Relaxed crystal structures

EuRhAs (Pnma), relaxed in r2SCAN:
{"group": "Pnma", "cell": {"a": 7.162, "b": 4.319, "c": 7.678}, "sites": [["Eu", "4c", 0.0071, 0.25, 0.6874], ["Rh", "4c", 0.1409, 0.25, 0.0622], ["As", "4c", 0.2916, 0.25, 0.3958]]}

EuIrAs (I41md), relaxed in r2SCAN:
{"group": "I4_1md", "cell": {"a": 4.255, "c": 14.32}, "sites": [["Eu", "4a", 0, 0, 0], ["Ir", "4a", 0, 0, 0.5859], ["As", "4a", 0, 0, 0.4179]]}

Eu3AsN (Pm-3m), relaxed in r2SCAN:
{"group": "Pm-3m", "cell": {"a": 4.918}, "sites": [["Eu", "3c", 0, 0.5, 0.5], ["As", "1a", 0, 0, 0], ["N", "1b", 0.5, 0.5, 0.5]]}

EuCuAs (I41md), relaxed in PBE:
{"group": "I4_1md", "cell": {"a": 4.19, "c": 14.533}, "sites": [["Eu", "4a", 0, 0, 0], ["Cu", "4a", 0, 0, 0.5841], ["As", "4a", 0, 0, 0.4172]]}

EuCuAs (I41md), relaxed in r2SCAN:
{"group": "I4_1md", "cell": {"a": 4.177, "c": 14.435}, "sites": [["Eu", "4a", 0, 0, 0], ["Cu", "4a", 0, 0, 0.5842], ["As", "4a", 0, 0, 0.4171]]}

Eu2NiCuAs2 (Imm2), relaxed in r2SCAN:
{"group": "Imm2", "cell": {"a": 4.112, "b": 4.166, "c": 14.287}, "sites": [["Eu", "2a", 0, 0, 0], ["Eu", "2b", 0, 0.5, 0.2568], ["Cu", "2a", 0, 0, 0.5888], ["Ni", "2b", 0, 0.5, 0.8384], ["As", "2a", 0, 0, 0.4185], ["As", "2b", 0, 0.5, 0.6731]]}

Eu2NiCuAs2 (Pc), relaxed in r2SCAN:
{"group": "Pc", "cell": {"a": 5.861, "b": 5.862, "c": 7.703, "beta": 112.37}, "sites": [["Eu", "2a", 0, 0.127, 0], ["Eu", "2a", 0.4992, 0.6237, -0.0002], ["Cu", "2a", 0.5865, 0.1258, 0.1698], ["Ni", "2a", 0.0826, 0.623, 0.1706], ["As", "2a", 0.4107, 0.1282, 0.83], ["As", "2a", 0.9215, 0.622, 0.8376]]}

Eu2Cu2SiAs (Pc), relaxed in r2SCAN:
{"group": "Pc", "cell": {"a": 5.909, "b": 5.911, "c": 7.727, "beta": 112.27}, "sites": [["Eu", "2a", 0, 0.1237, 0], ["Eu", "2a", 0.4978, 0.6254, 0.0014], ["Cu", "2a", 0.5945, 0.1331, 0.1759], ["Cu", "2a", 0.0754, 0.6185, 0.166], ["As", "2a", 0.4137, 0.1247, 0.8332], ["Si", "2a", 0.9171, 0.6234, 0.8336]]}
